Relaxed structures from a DFT study of interstitial F at the threading edge (a-type) dislocation in GaN (P63mc)

They can include metastable forms and reference structures, such as a clean host or a free molecule. Learned potentials proposed many of the starting structures, and made any amorphous part.

The defect in the perfect supercell (FGa336N336, net moment 1 μB), relaxed in r2SCAN:
673
Lattice="17.5099 -19.2996 0 20.6935 19.2996 0 0 0 10.3674" pbc="T T T"
Ga 36.602 -0.96 0.007
Ga 33.387 4.61 0.007
Ga 17.496 -17.513 0.07
Ga 15.866 -14.688 0.07
Ga 19.225 -14.631 0.055
N 14.313 -11.931 1.933
N 17.515 -11.937 1.938
N 9.547 -9.185 1.949
N 12.729 -9.181 1.946
N 15.917 -9.183 1.947
N 19.105 -9.183 1.949
N 7.958 -6.431 1.948
N 11.141 -6.428 1.948
N 14.326 -6.428 1.948
N 17.511 -6.428 1.948
N 20.696 -6.428 1.949
N 6.369 -3.676 1.948
N 9.552 -3.673 1.948
N 12.735 -3.672 1.948
N 15.919 -3.672 1.949
N 19.103 -3.672 1.949
N 22.287 -3.673 1.95
N 1.597 -0.937 1.933
N 4.779 -0.92 1.947
N 7.962 -0.917 1.948
N 11.145 -0.917 1.949
N 14.328 -0.916 1.949
N 17.511 -0.916 1.949
N 20.694 -0.917 1.95
N 3.193 1.84 1.938
N 6.373 1.841 1.949
N 9.555 1.84 1.949
N 12.737 1.84 1.949
N 15.92 1.84 1.949
N 19.102 1.84 1.95
N 22.285 1.84 1.95
N 35.011 1.834 1.941
N 11.147 4.597 1.95
N 14.329 4.597 1.95
N 17.511 4.596 1.95
N 20.693 4.596 1.95
N 19.102 7.352 1.95
N 22.285 7.352 1.95
N 25.467 7.353 1.95
N 28.648 7.356 1.95
N 20.694 10.107 1.95
N 23.877 10.108 1.949
N 27.059 10.111 1.949
N 22.286 12.862 1.949
N 25.47 12.864 1.948
N 23.88 15.616 1.947
N 17.509 -17.506 2.025
N 15.878 -14.681 2.025
N 19.144 -14.678 2.013
N 22.3 -14.7 1.951
N 11.135 -11.939 1.95
N 20.703 -11.934 1.951
N 23.883 -11.943 1.952
N 22.291 -9.182 1.95
N 25.472 -9.186 1.95
N 23.88 -6.428 1.95
N 27.063 -6.431 1.95
N 30.245 -6.433 1.951
N 25.47 -3.673 1.95
N 28.653 -3.675 1.951
N 31.836 -3.678 1.951
N 23.878 -0.917 1.95
N 27.061 -0.917 1.951
N 30.243 -0.918 1.951
N 33.427 -0.923 1.952
N 36.606 -0.949 1.958
N 25.468 1.84 1.95
N 28.65 1.84 1.951
N 31.832 1.841 1.952
N 7.967 4.599 1.95
N 23.875 4.596 1.95
N 27.055 4.597 1.95
N 30.232 4.599 1.951
N 33.398 4.608 1.957
N 9.554 7.355 1.95
N 12.736 7.353 1.95
N 15.919 7.352 1.95
N 11.145 10.111 1.95
N 14.327 10.108 1.95
N 17.51 10.108 1.95
N 15.917 12.862 1.951
N 19.102 12.862 1.95
N 17.506 15.612 1.952
N 20.695 15.615 1.95
Ga 14.284 -15.632 2.585
Ga 17.508 -15.623 2.561
Ga 20.723 -15.633 2.602
Ga 12.727 -12.858 2.59
Ga 22.292 -12.861 2.59
Ga 15.907 -12.827 2.578
Ga 19.107 -12.833 2.602
Ga 11.139 -10.103 2.587
Ga 14.32 -10.098 2.583
Ga 17.51 -10.098 2.584
Ga 20.7 -10.096 2.59
Ga 23.882 -10.104 2.59
Ga 27.064 -10.106 2.589
Ga 28.654 -7.35 2.589
Ga 9.55 -7.348 2.587
Ga 12.733 -7.345 2.586
Ga 15.918 -7.345 2.586
Ga 19.103 -7.344 2.587
Ga 22.289 -7.344 2.589
Ga 25.472 -7.348 2.589
Ga 4.779 -4.599 2.586
Ga 7.96 -4.594 2.587
Ga 11.143 -4.591 2.587
Ga 14.327 -4.59 2.587
Ga 17.511 -4.59 2.587
Ga 20.695 -4.59 2.588
Ga 23.879 -4.59 2.589
Ga 27.062 -4.592 2.589
Ga 30.244 -4.594 2.59
Ga 35.012 -1.852 2.596
Ga 3.188 -1.847 2.583
Ga 6.371 -1.839 2.586
Ga 9.553 -1.836 2.587
Ga 12.736 -1.835 2.587
Ga 15.92 -1.835 2.588
Ga 19.103 -1.834 2.588
Ga 22.287 -1.835 2.588
Ga 25.47 -1.835 2.589
Ga 28.653 -1.836 2.59
Ga 31.835 -1.839 2.59
Ga 1.619 0.892 2.578
Ga 4.784 0.916 2.583
Ga 7.965 0.919 2.587
Ga 11.146 0.921 2.588
Ga 14.329 0.921 2.588
Ga 17.511 0.921 2.588
Ga 20.694 0.921 2.588
Ga 23.877 0.921 2.589
Ga 27.06 0.921 2.589
Ga 30.242 0.92 2.59
Ga 33.422 0.917 2.589
Ga 36.582 0.889 2.585
Ga 6.38 3.677 2.59
Ga 9.558 3.678 2.589
Ga 12.738 3.678 2.588
Ga 15.92 3.678 2.588
Ga 19.102 3.677 2.588
Ga 22.284 3.677 2.589
Ga 25.466 3.677 2.589
Ga 28.645 3.678 2.59
Ga 31.819 3.679 2.595
Ga 7.965 6.437 2.59
Ga 11.146 6.435 2.589
Ga 14.328 6.434 2.589
Ga 17.511 6.434 2.589
Ga 20.694 6.434 2.589
Ga 23.876 6.434 2.589
Ga 27.058 6.435 2.589
Ga 30.239 6.437 2.589
Ga 12.736 9.191 2.589
Ga 15.919 9.19 2.589
Ga 19.102 9.19 2.589
Ga 22.285 9.19 2.588
Ga 25.468 9.191 2.588
Ga 28.651 9.193 2.588
Ga 14.326 11.946 2.59
Ga 17.51 11.945 2.589
Ga 20.694 11.945 2.588
Ga 23.878 11.945 2.588
Ga 27.061 11.947 2.587
Ga 15.915 14.699 2.591
Ga 19.101 14.7 2.589
Ga 22.287 14.699 2.588
Ga 20.695 17.453 2.59
N 14.29 -15.635 4.524
N 17.508 -15.623 4.54
N 12.733 -12.86 4.543
N 22.287 -12.863 4.544
N 15.913 -12.809 4.511
N 11.141 -10.104 4.54
N 14.321 -10.093 4.536
N 17.513 -10.095 4.538
N 20.697 -10.101 4.543
N 23.879 -10.106 4.543
N 27.062 -10.107 4.542
N 28.653 -7.351 4.542
N 9.551 -7.349 4.54
N 12.733 -7.343 4.539
N 15.919 -7.343 4.539
N 19.104 -7.344 4.54
N 22.288 -7.346 4.542
N 25.47 -7.349 4.542
N 4.78 -4.599 4.539
N 7.962 -4.594 4.54
N 11.144 -4.59 4.54
N 14.327 -4.589 4.54
N 17.511 -4.59 4.54
N 20.695 -4.59 4.541
N 23.879 -4.591 4.542
N 27.061 -4.593 4.542
N 30.244 -4.595 4.543
N 3.193 -1.849 4.536
N 6.373 -1.839 4.539
N 9.554 -1.836 4.54
N 12.736 -1.835 4.54
N 15.92 -1.834 4.541
N 19.103 -1.834 4.541
N 22.286 -1.835 4.542
N 25.469 -1.836 4.542
N 28.652 -1.837 4.543
N 31.834 -1.839 4.543
N 35.014 -1.847 4.548
N 1.638 0.888 4.511
N 4.787 0.917 4.537
N 7.965 0.92 4.54
N 11.146 0.921 4.541
N 14.328 0.921 4.541
N 17.511 0.921 4.541
N 20.694 0.921 4.542
N 23.877 0.921 4.542
N 27.059 0.92 4.543
N 30.241 0.92 4.543
N 33.423 0.917 4.544
N 36.582 0.896 4.524
N 6.374 3.678 4.543
N 9.555 3.678 4.542
N 12.737 3.678 4.542
N 15.919 3.678 4.542
N 19.102 3.677 4.542
N 22.284 3.677 4.542
N 25.466 3.677 4.542
N 28.647 3.677 4.543
N 31.825 3.678 4.547
N 7.962 6.436 4.543
N 11.144 6.435 4.542
N 14.327 6.434 4.542
N 17.51 6.434 4.542
N 20.693 6.434 4.542
N 23.876 6.434 4.542
N 27.059 6.435 4.542
N 30.241 6.436 4.542
N 12.735 9.191 4.542
N 15.918 9.19 4.542
N 19.102 9.19 4.542
N 22.285 9.19 4.542
N 25.469 9.191 4.541
N 28.652 9.192 4.541
N 14.325 11.946 4.543
N 17.51 11.946 4.542
N 20.694 11.946 4.542
N 23.878 11.946 4.541
N 27.062 11.947 4.54
N 15.915 14.7 4.543
N 19.102 14.701 4.542
N 22.288 14.701 4.541
N 20.697 17.459 4.544
N 20.711 -15.629 4.551
N 19.104 -12.846 4.551
Ga 17.521 -17.527 5.059
Ga 15.866 -14.659 5.058
Ga 19.121 -14.691 5.132
Ga 22.298 -14.7 5.186
Ga 11.138 -11.943 5.18
Ga 14.315 -11.927 5.181
Ga 17.506 -11.929 5.181
Ga 20.702 -11.935 5.186
Ga 23.882 -11.943 5.181
Ga 9.549 -9.187 5.179
Ga 12.729 -9.18 5.178
Ga 15.916 -9.181 5.176
Ga 19.104 -9.18 5.179
Ga 22.29 -9.183 5.181
Ga 25.472 -9.186 5.181
Ga 7.959 -6.432 5.179
Ga 11.141 -6.427 5.179
Ga 14.326 -6.427 5.178
Ga 17.511 -6.427 5.179
Ga 20.696 -6.427 5.18
Ga 23.88 -6.428 5.181
Ga 27.063 -6.43 5.181
Ga 30.245 -6.432 5.181
Ga 6.37 -3.677 5.178
Ga 9.552 -3.673 5.179
Ga 12.735 -3.672 5.179
Ga 15.919 -3.672 5.179
Ga 19.103 -3.672 5.18
Ga 22.287 -3.672 5.18
Ga 25.471 -3.673 5.181
Ga 28.654 -3.674 5.181
Ga 31.836 -3.676 5.182
Ga 1.602 -0.937 5.181
Ga 4.781 -0.923 5.176
Ga 7.963 -0.918 5.179
Ga 11.145 -0.917 5.179
Ga 14.328 -0.916 5.179
Ga 17.511 -0.916 5.18
Ga 20.695 -0.916 5.18
Ga 23.878 -0.916 5.181
Ga 27.061 -0.917 5.181
Ga 30.244 -0.918 5.182
Ga 33.426 -0.92 5.183
Ga 36.606 -0.929 5.19
Ga 3.196 1.828 5.181
Ga 6.375 1.838 5.179
Ga 9.556 1.84 5.18
Ga 12.737 1.84 5.18
Ga 15.92 1.84 5.18
Ga 19.103 1.84 5.18
Ga 22.286 1.84 5.181
Ga 25.469 1.84 5.181
Ga 28.651 1.839 5.182
Ga 31.834 1.839 5.183
Ga 35.015 1.837 5.19
Ga 7.966 4.598 5.181
Ga 11.147 4.597 5.18
Ga 14.329 4.597 5.18
Ga 17.511 4.596 5.18
Ga 20.694 4.596 5.18
Ga 23.876 4.596 5.181
Ga 27.057 4.597 5.181
Ga 30.237 4.598 5.184
Ga 33.416 4.598 5.19
Ga 9.554 7.355 5.181
Ga 12.736 7.354 5.181
Ga 15.919 7.353 5.181
Ga 19.102 7.353 5.181
Ga 22.285 7.353 5.18
Ga 25.468 7.353 5.18
Ga 28.65 7.354 5.181
Ga 11.145 10.112 5.181
Ga 14.327 10.109 5.181
Ga 17.51 10.109 5.181
Ga 20.694 10.108 5.18
Ga 23.877 10.108 5.18
Ga 27.06 10.11 5.18
Ga 15.917 12.864 5.182
Ga 19.102 12.864 5.181
Ga 22.286 12.864 5.18
Ga 25.471 12.864 5.179
Ga 17.508 15.617 5.184
Ga 20.694 15.619 5.18
Ga 23.882 15.616 5.178
N 17.559 -17.552 6.976
N 15.863 -14.614 6.976
N 19.092 -14.708 7.128
N 22.283 -14.701 7.138
N 11.137 -11.941 7.132
N 14.316 -11.926 7.133
N 17.514 -11.932 7.134
N 20.694 -11.948 7.138
N 23.879 -11.944 7.135
N 9.548 -9.186 7.132
N 12.729 -9.179 7.131
N 15.918 -9.182 7.13
N 19.105 -9.183 7.133
N 22.288 -9.187 7.134
N 25.471 -9.187 7.134
N 7.959 -6.431 7.132
N 11.141 -6.427 7.132
N 14.326 -6.427 7.132
N 17.512 -6.428 7.132
N 20.696 -6.428 7.133
N 23.879 -6.43 7.134
N 27.062 -6.431 7.134
N 30.245 -6.432 7.134
N 6.369 -3.676 7.132
N 9.552 -3.673 7.132
N 12.735 -3.672 7.132
N 15.919 -3.672 7.132
N 19.103 -3.672 7.133
N 22.287 -3.673 7.133
N 25.47 -3.674 7.134
N 28.653 -3.674 7.134
N 31.837 -3.675 7.135
N 1.603 -0.937 7.133
N 4.781 -0.92 7.129
N 7.962 -0.917 7.132
N 11.145 -0.916 7.132
N 14.328 -0.916 7.133
N 17.511 -0.916 7.133
N 20.695 -0.917 7.133
N 23.878 -0.917 7.134
N 27.062 -0.917 7.134
N 30.245 -0.917 7.135
N 33.429 -0.917 7.136
N 36.613 -0.92 7.14
N 3.197 1.837 7.134
N 6.373 1.84 7.132
N 9.554 1.841 7.133
N 12.737 1.84 7.133
N 15.92 1.84 7.133
N 19.103 1.84 7.133
N 22.286 1.84 7.134
N 25.469 1.839 7.134
N 28.653 1.84 7.135
N 31.837 1.84 7.136
N 35.029 1.845 7.14
N 7.962 4.598 7.134
N 11.145 4.597 7.133
N 14.328 4.597 7.133
N 17.511 4.596 7.133
N 20.693 4.596 7.133
N 23.876 4.596 7.134
N 27.058 4.597 7.134
N 30.24 4.598 7.136
N 33.426 4.599 7.14
N 9.553 7.355 7.134
N 12.736 7.353 7.134
N 15.919 7.353 7.134
N 19.102 7.352 7.133
N 22.285 7.352 7.133
N 25.467 7.353 7.133
N 28.649 7.355 7.134
N 11.144 10.111 7.134
N 14.327 10.109 7.134
N 17.51 10.108 7.134
N 20.693 10.108 7.133
N 23.877 10.108 7.133
N 27.06 10.11 7.133
N 15.918 12.864 7.134
N 19.102 12.863 7.134
N 22.286 12.863 7.133
N 25.47 12.864 7.132
N 17.51 15.62 7.136
N 20.695 15.617 7.133
N 23.882 15.616 7.131
Ga 17.448 -15.658 7.309
Ga 15.912 -12.851 7.746
Ga 1.6 0.909 7.746
Ga 14.357 -15.606 7.784
Ga 20.694 -15.63 7.771
Ga 12.729 -12.863 7.77
Ga 19.095 -12.86 7.771
Ga 22.289 -12.862 7.776
Ga 11.14 -10.104 7.77
Ga 14.321 -10.095 7.769
Ga 17.51 -10.095 7.771
Ga 20.695 -10.103 7.771
Ga 23.88 -10.105 7.773
Ga 27.063 -10.106 7.773
Ga 9.55 -7.349 7.771
Ga 12.733 -7.344 7.77
Ga 15.918 -7.344 7.77
Ga 19.104 -7.345 7.771
Ga 22.288 -7.347 7.772
Ga 25.471 -7.348 7.773
Ga 28.654 -7.35 7.773
Ga 4.779 -4.599 7.771
Ga 7.961 -4.594 7.771
Ga 11.143 -4.591 7.771
Ga 14.327 -4.59 7.771
Ga 17.511 -4.59 7.771
Ga 20.695 -4.59 7.772
Ga 23.879 -4.591 7.772
Ga 27.062 -4.592 7.773
Ga 30.245 -4.593 7.773
Ga 3.192 -1.848 7.769
Ga 6.372 -1.839 7.77
Ga 9.553 -1.836 7.771
Ga 12.736 -1.835 7.771
Ga 15.92 -1.835 7.771
Ga 19.103 -1.835 7.772
Ga 22.287 -1.835 7.772
Ga 25.47 -1.835 7.773
Ga 28.654 -1.836 7.773
Ga 31.838 -1.835 7.774
Ga 35.022 -1.838 7.775
Ga 4.786 0.915 7.771
Ga 7.964 0.92 7.771
Ga 11.146 0.921 7.771
Ga 14.329 0.921 7.772
Ga 17.511 0.921 7.772
Ga 20.695 0.921 7.772
Ga 23.878 0.921 7.772
Ga 27.061 0.921 7.773
Ga 30.247 0.921 7.774
Ga 33.436 0.925 7.77
Ga 36.641 0.939 7.784
Ga 6.372 3.677 7.771
Ga 9.555 3.678 7.772
Ga 12.737 3.678 7.772
Ga 15.92 3.678 7.772
Ga 19.102 3.677 7.772
Ga 22.285 3.677 7.772
Ga 25.468 3.677 7.773
Ga 28.65 3.678 7.773
Ga 31.836 3.68 7.774
Ga 7.963 6.436 7.773
Ga 11.145 6.435 7.772
Ga 14.328 6.434 7.772
Ga 17.511 6.434 7.772
Ga 20.694 6.434 7.772
Ga 23.876 6.434 7.772
Ga 27.059 6.434 7.772
Ga 30.241 6.436 7.773
Ga 12.736 9.191 7.773
Ga 15.919 9.191 7.772
Ga 19.102 9.19 7.772
Ga 22.285 9.19 7.772
Ga 25.469 9.191 7.772
Ga 28.651 9.192 7.771
Ga 14.326 11.947 7.773
Ga 17.51 11.946 7.773
Ga 20.694 11.946 7.772
Ga 23.878 11.946 7.771
Ga 27.062 11.947 7.771
Ga 15.918 14.703 7.773
Ga 19.102 14.702 7.773
Ga 22.287 14.701 7.771
Ga 20.692 17.457 7.77
F 16.372 -16.279 8.702
N 20.726 -15.614 9.723
N 12.721 -12.854 9.723
N 15.921 -12.88 9.711
N 22.295 -12.859 9.729
N 19.124 -12.84 9.723
N 11.139 -10.1 9.723
N 14.327 -10.102 9.721
N 17.511 -10.106 9.723
N 20.701 -10.092 9.724
N 23.881 -10.103 9.726
N 27.063 -10.107 9.726
N 28.653 -7.351 9.726
N 9.551 -7.347 9.724
N 12.735 -7.346 9.723
N 15.919 -7.347 9.723
N 19.103 -7.346 9.725
N 22.289 -7.344 9.725
N 25.471 -7.348 9.726
N 4.778 -4.596 9.724
N 7.961 -4.593 9.724
N 11.144 -4.591 9.724
N 14.328 -4.591 9.724
N 17.511 -4.59 9.724
N 20.695 -4.591 9.725
N 23.879 -4.59 9.725
N 27.061 -4.593 9.726
N 30.243 -4.595 9.726
N 35.008 -1.858 9.727
N 3.188 -1.839 9.721
N 6.37 -1.837 9.723
N 9.553 -1.836 9.724
N 12.736 -1.835 9.724
N 15.919 -1.835 9.725
N 19.103 -1.835 9.725
N 22.286 -1.835 9.725
N 25.469 -1.836 9.726
N 28.652 -1.837 9.726
N 31.834 -1.839 9.727
N 1.579 0.93 9.711
N 4.777 0.921 9.723
N 7.963 0.92 9.724
N 11.145 0.921 9.725
N 14.328 0.921 9.725
N 17.511 0.921 9.725
N 20.694 0.921 9.725
N 23.877 0.921 9.726
N 27.059 0.92 9.726
N 30.241 0.919 9.727
N 33.424 0.918 9.724
N 6.384 3.676 9.723
N 9.558 3.677 9.725
N 12.738 3.677 9.725
N 15.92 3.677 9.725
N 19.102 3.677 9.725
N 22.284 3.677 9.725
N 25.465 3.677 9.726
N 28.642 3.677 9.726
N 31.812 3.678 9.726
N 7.965 6.436 9.726
N 11.145 6.435 9.726
N 14.327 6.434 9.725
N 17.51 6.434 9.725
N 20.693 6.434 9.725
N 23.876 6.434 9.725
N 27.058 6.435 9.726
N 30.239 6.438 9.726
N 12.735 9.19 9.726
N 15.918 9.19 9.726
N 19.102 9.19 9.725
N 22.285 9.19 9.725
N 25.469 9.191 9.725
N 28.651 9.194 9.725
N 14.324 11.945 9.726
N 17.509 11.945 9.726
N 20.694 11.945 9.725
N 23.879 11.945 9.724
N 27.062 11.949 9.724
N 15.913 14.696 9.726
N 19.101 14.698 9.727
N 22.29 14.698 9.724
N 20.696 17.445 9.723
N 14.27 -15.59 9.764
N 36.611 0.855 9.764
N 17.598 -15.571 10.318
Ga 14.318 -11.943 10.348
Ga 1.59 -0.926 10.348
Ga 22.318 -14.698 10.365
Ga 11.134 -11.937 10.364
Ga 17.51 -11.948 10.354
Ga 20.713 -11.919 10.365
Ga 23.887 -11.94 10.366
Ga 9.548 -9.185 10.363
Ga 12.732 -9.185 10.361
Ga 15.918 -9.185 10.361
Ga 19.102 -9.183 10.363
Ga 22.293 -9.178 10.364
Ga 25.474 -9.185 10.365
Ga 7.959 -6.431 10.363
Ga 11.142 -6.429 10.362
Ga 14.326 -6.429 10.362
Ga 17.51 -6.428 10.362
Ga 20.695 -6.427 10.364
Ga 23.881 -6.427 10.364
Ga 27.063 -6.43 10.365
Ga 30.245 -6.432 10.365
Ga 6.368 -3.675 10.362
Ga 9.552 -3.674 10.362
Ga 12.735 -3.673 10.363
Ga 15.919 -3.672 10.363
Ga 19.103 -3.672 10.363
Ga 22.287 -3.672 10.364
Ga 25.471 -3.672 10.364
Ga 28.653 -3.674 10.365
Ga 31.836 -3.676 10.365
Ga 4.777 -0.919 10.361
Ga 7.962 -0.918 10.362
Ga 11.145 -0.917 10.363
Ga 14.328 -0.916 10.363
Ga 17.511 -0.916 10.363
Ga 20.695 -0.916 10.364
Ga 23.878 -0.916 10.364
Ga 27.061 -0.917 10.365
Ga 30.244 -0.918 10.365
Ga 33.428 -0.92 10.364
Ga 3.181 1.841 10.354
Ga 6.372 1.838 10.363
Ga 9.555 1.839 10.363
Ga 12.737 1.84 10.363
Ga 15.92 1.84 10.364
Ga 19.103 1.84 10.364
Ga 22.286 1.84 10.364
Ga 25.468 1.84 10.364
Ga 28.651 1.839 10.365
Ga 31.834 1.84 10.364
Ga 35.02 1.839 10.353
Ga 7.972 4.598 10.364
Ga 11.148 4.597 10.364
Ga 14.329 4.597 10.364
Ga 17.511 4.596 10.364
Ga 20.693 4.596 10.364
Ga 23.875 4.596 10.364
Ga 27.055 4.597 10.365
Ga 30.23 4.598 10.365
Ga 9.556 7.356 10.365
Ga 12.737 7.354 10.364
Ga 15.919 7.353 10.364
Ga 19.102 7.352 10.364
Ga 22.285 7.353 10.364
Ga 25.467 7.353 10.364
Ga 28.648 7.356 10.364
Ga 11.145 10.112 10.365
Ga 14.327 10.109 10.365
Ga 17.51 10.108 10.364
Ga 20.694 10.108 10.364
Ga 23.877 10.108 10.364
Ga 27.06 10.111 10.363
Ga 15.916 12.862 10.365
Ga 19.102 12.862 10.364
Ga 22.287 12.862 10.363
Ga 25.47 12.866 10.363
Ga 17.504 15.611 10.365
Ga 20.697 15.613 10.364
Ga 23.879 15.62 10.361
